Relaxed structures from a DFT study of a recoiling N atom in Si3N4; β-Si3N4 structure, on a threefold axis, bonded to 3 Si, 182-atom cell at 0 K, 41° from pointing at a bonded neighbour, on a line that passes 0.9 Å from the N atom 2.7 Å ahead

They can include metastable forms, forms that only their symmetry keeps from distorting, and reference structures, such as a clean host or a free molecule. Many lattices were held, and may come from another functional. Learned potentials proposed many of the starting structures, and made any amorphous part.

A supercell after a recoil (104 N and 78 Si atoms), relaxed in r2SCAN:
182
Lattice="11.4032 6.5836 0 11.4032 -6.5836 2.9051 7.6021 0 -11.6204" pbc="T T T"
N 12.856 -0.257 -10.85
Si 12.995 1.47 -10.856
N 16.217 2.125 -10.864
N 11.405 2.155 -10.861
N 20.39 4.543 -10.852
Si 10.047 1.094 -10.822
Si 18.797 3.86 -10.848
N 10.23 0.048 -9.47
N 11.459 -2.3 -9.395
N 14.233 -2.21 -9.386
Si 9.871 -1.634 -9.419
Si 17.437 -1.559 -9.385
Si 12.808 -1.211 -9.398
Si 20.403 -1.193 -9.404
N 25.222 0.145 -9.403
N 17.597 0.167 -9.396
N 13.814 1.931 -9.4
N 21.442 1.915 -9.408
Si 15.403 2.625 -9.413
Si 23.045 2.578 -9.399
N 15.189 4.335 -9.42
N 17.99 4.37 -9.398
Si 16.573 5.371 -9.406
N 19.029 -2.242 -9.319
N 24.158 -2.009 -7.954
N 28.016 -0.26 -7.952
N 20.405 -0.236 -7.964
Si 10.13 0.879 -7.957
Si 17.622 1.137 -7.953
N 8.473 1.22 -7.987
Si 12.975 1.478 -7.951
Si 20.595 1.489 -7.955
N 11.349 2.122 -7.95
N 16.215 2.144 -7.96
N 19.008 2.172 -7.954
N 16.578 6.313 -7.954
Si 16.803 -5.119 -7.934
N 15.22 -4.437 -7.942
Si 15.045 -2.713 -7.936
Si 22.568 -2.716 -7.948
N 16.649 -2.023 -7.923
N 12.824 -0.254 -7.947
Si 25.253 1.09 -7.944
N 23.837 2.075 -7.946
Si 18.813 3.891 -7.947
N 20.418 4.563 -7.947
N 20.011 -4.464 -7.81
N 17.586 -4.64 -6.467
N 11.454 -2.286 -6.491
N 14.203 -2.223 -6.509
N 21.688 -2.247 -6.514
Si 9.866 -1.635 -6.475
Si 24.997 -1.577 -6.499
Si 17.558 -1.529 -6.495
Si 12.801 -1.207 -6.496
Si 20.249 -1.192 -6.511
N 25.208 0.145 -6.488
N 17.572 0.215 -6.493
N 13.82 1.928 -6.504
N 21.428 1.974 -6.517
Si 15.402 2.633 -6.506
Si 23.041 2.594 -6.501
N 15.182 4.342 -6.51
N 17.995 4.387 -6.493
Si 13.585 5.008 -6.505
Si 16.567 5.375 -6.492
N 10.205 0.054 -6.433
Si 19.239 -4.201 -6.224
Si 15.01 -2.718 -5.068
Si 22.532 -2.738 -5.058
N 16.596 -2.017 -5.097
N 24.137 -2.033 -5.057
N 20.519 -0.195 -5.096
Si 20.609 1.517 -5.062
N 8.618 1.975 -5.075
Si 16.736 -5.135 -5.03
N 12.406 -4.488 -5.032
N 15.174 -4.438 -5.032
N 8.992 -2.027 -5.029
N 5.172 -0.284 -5.022
N 12.852 -0.257 -5.041
Si 10.102 1.048 -5.031
Si 17.615 1.15 -5.042
Si 25.21 1.091 -5.034
Si 13.012 1.467 -5.042
N 11.421 2.147 -5.037
N 16.215 2.164 -5.047
N 19.008 2.169 -5.041
Si 11.195 3.861 -5.045
Si 18.799 3.881 -5.037
N 12.775 4.564 -5.037
N 19.383 -3.153 -4.695
N 18.986 -1.989 -3.972
Si 19.259 -4.529 -3.703
Si 17.367 -1.509 -3.654
N 17.573 -4.762 -3.557
Si 11.618 -3.962 -3.578
N 11.428 -2.247 -3.585
N 14.212 -2.221 -3.606
N 21.79 -2.205 -3.58
Si 9.835 -1.581 -3.575
Si 5.174 -1.216 -3.571
Si 12.808 -1.204 -3.593
Si 20.452 -1.116 -3.64
N 10.043 0.135 -3.565
N 25.176 0.148 -3.58
N 17.545 0.208 -3.587
N 6.22 1.903 -3.594
N 13.837 1.918 -3.587
N 21.428 1.945 -3.585
Si 7.813 2.583 -3.642
Si 15.411 2.632 -3.583
N 10.384 4.345 -3.593
N 15.193 4.341 -3.571
N 17.994 4.37 -3.579
Si 13.606 5.021 -3.584
Si 15.008 -2.727 -2.154
N 16.598 -2.02 -2.177
N 20.421 -0.24 -2.15
N 8.62 2.116 -2.168
Si 13.804 -5.484 -2.127
Si 16.754 -5.152 -2.11
N 12.415 -4.454 -2.116
N 15.186 -4.445 -2.13
Si 7.402 -2.718 -2.129
N 8.991 -2.024 -2.126
N 5.212 -0.26 -2.126
N 12.832 -0.256 -2.139
Si 10.031 1.102 -2.134
Si 17.618 1.124 -2.129
Si 5.393 1.463 -2.133
Si 13.002 1.468 -2.135
Si 20.601 1.488 -2.131
N 11.41 2.143 -2.133
N 16.224 2.149 -2.127
N 19.008 2.152 -2.129
Si 11.195 3.858 -2.135
N 12.775 4.568 -2.131
N 19.023 -2.273 -0.784
N 13.774 -6.422 -0.669
N 10.041 -4.664 -0.672
N 6.601 -2.227 -0.672
N 11.417 -2.238 -0.664
N 14.204 -2.223 -0.698
Si 9.826 -1.565 -0.674
Si 17.43 -1.58 -0.72
Si 5.199 -1.206 -0.672
Si 12.802 -1.204 -0.689
Si 20.394 -1.213 -0.709
N 17.616 0.146 -0.694
N 2.37 0.169 -0.671
N 9.993 0.159 -0.68
N 6.23 1.922 -0.689
N 13.836 1.923 -0.684
Si 7.815 2.618 -0.707
Si 15.418 2.632 -0.675
N 15.209 4.349 -0.667
N 10.386 4.355 -0.683
Si 13.614 5.023 -0.68
Si 11.621 -3.954 -0.649
N 16.597 -2.027 0.743
Si 13.815 -5.47 0.785
N 12.423 -4.438 0.821
N 15.207 -4.443 0.767
Si 7.418 -2.725 0.779
Si 15.007 -2.726 0.756
N 9.006 -2.026 0.781
N 12.818 -0.255 0.761
N 20.418 -0.267 0.753
Si 10.02 1.109 0.769
Si 17.647 1.092 0.764
Si 12.996 1.471 0.764
Si 20.615 1.46 0.78
N 11.403 2.144 0.77
N 16.24 2.102 0.76
N 19.025 2.139 0.777
N 10.05 -4.681 2.242
N 19.006 -2.251 2.195
N 14.193 -2.219 2.203
Si 17.412 -1.576 2.211
Si 20.387 -1.208 2.213
Si 11.625 -3.965 2.31
